Relaxed crystal structures

FeAl3Sb4 (P-4m2), relaxed in r2SCAN:
{"group": "P-4m2", "cell": {"a": 4.339, "c": 12.291}, "sites": [["Fe", "1a", 0, 0, 0], ["Al", "2f", 0.5, 0.5, 0.2469], ["Al", "1d", 0, 0, 0.5], ["Sb", "2g", 0, 0.5, 0.1197], ["Sb", "2g", 0, 0.5, 0.6264]]}

Fe4AlSi3 (R3), relaxed in r2SCAN:
{"group": "R3", "cell": {"a": 6.295, "c": 7.944}, "sites": [["Fe", "3a", 0, 0, 0.141], ["Fe", "9b", 0.3434, 0.424, 0.2728], ["Al", "3a", 0, 0, 0.8429], ["Si", "9b", 0.9588, 0.2353, 0.3752]]}

Fe3AlSi5 (Cmm2), relaxed in r2SCAN:
{"group": "Cmm2", "cell": {"a": 3.812, "b": 11.445, "c": 5.193}, "sites": [["Fe", "2b", 0, 0.5, 0], ["Fe", "4e", 0, 0.1696, 0.0044], ["Al", "2a", 0, 0, 0.2908], ["Si", "2a", 0, 0, 0.7514], ["Si", "4e", 0, 0.3344, 0.273], ["Si", "4e", 0, 0.3338, 0.7354]]}

Fe3Al3Si2 (P-1), relaxed in r2SCAN:
{"group": "P-1", "cell": {"a": 4.658, "b": 6.263, "c": 7.425, "alpha": 100.29, "beta": 106.34, "gamma": 100.31}, "sites": [["Fe", "2i", 0.0506, 0.3086, 0.4216], ["Fe", "2i", 0.1368, 0.3343, 0.0659], ["Fe", "2i", 0.3675, 0.0311, 0.2376], ["Al", "2i", 0.5882, 0.3225, 0.9544], ["Al", "2i", 0.0566, 0.6559, 0.2709], ["Al", "2i", 0.8243, 0.0215, 0.1216], ["Si", "2i", 0.2733, 0.0393, 0.5312], ["Si", "2i", 0.5415, 0.4133, 0.348]]}

FeAl3Si2 (Pbcn), relaxed in r2SCAN:
{"group": "Pbcn", "cell": {"a": 6.022, "b": 6.025, "c": 9.408}, "sites": [["Fe", "4c", 0, -0.0118, 0.25], ["Al", "4a", 0, 0, 0], ["Al", "8d", 0.1397, 0.6325, 0.1366], ["Si", "8d", 0.8364, 0.3275, 0.1549]]}

Fe3Al3Si2 (Pnna), relaxed in r2SCAN:
{"group": "Pnna", "cell": {"a": 5.453, "b": 5.556, "c": 13.156}, "sites": [["Fe", "4c", 0.25, 0, 0.0267], ["Fe", "4c", 0.25, 0, 0.3901], ["Fe", "4c", 0.25, 0, 0.6984], ["Al", "4d", 0.0992, 0.25, 0.25], ["Al", "8e", 0.0424, 0.1527, 0.8514], ["Si", "8e", 0.0884, 0.6699, 0.9523]]}

Fe3Al3Si2 (P-1), relaxed in r2SCAN:
{"group": "P-1", "cell": {"a": 4.698, "b": 6.287, "c": 7.341, "alpha": 100.67, "beta": 104.95, "gamma": 103.32}, "sites": [["Fe", "2i", 0.0302, 0.3136, 0.4066], ["Fe", "2i", 0.131, 0.3237, 0.0587], ["Fe", "2i", 0.3853, 0.0339, 0.2036], ["Al", "2i", 0.6048, 0.3258, 0.9933], ["Al", "2i", 0.0824, 0.6665, 0.2728], ["Si", "2i", 0.8603, 0.0128, 0.1328], ["Al", "2i", 0.2908, 0.074, 0.5479], ["Si", "2i", 0.5375, 0.4202, 0.3475]]}

Fe3Al3Si2 (P1), relaxed in r2SCAN:
{"group": "P1", "cell": {"a": 4.66, "b": 6.243, "c": 7.403, "alpha": 100.6, "beta": 105.12, "gamma": 102}, "sites": [["Fe", "1a", 0.032, 0.296, 0.405], ["Fe", "1a", 0.9678, 0.6908, 0.5983], ["Fe", "1a", 0.1295, 0.323, 0.0615], ["Fe", "1a", 0.8739, 0.6872, 0.9522], ["Fe", "1a", 0.3461, 0.0263, 0.226], ["Fe", "1a", 0.6244, 0.9823, 0.7829], ["Al", "1a", 0.5965, 0.3304, 0.979], ["Al", "1a", 0.3955, 0.6778, 0.0232], ["Al", "1a", 0.0758, 0.6544, 0.28], ["Al", "1a", 0.9219, 0.3415, 0.7302], ["Si", "1a", 0.8202, 0.0193, 0.1211], ["Si", "1a", 0.1578, 0.9876, 0.8775], ["Si", "1a", 0.2806, 0.0523, 0.5406], ["Al", "1a", 0.7099, 0.9321, 0.4565], ["Si", "1a", 0.5425, 0.4135, 0.3477], ["Al", "1a", 0.455, 0.5778, 0.6571]]}
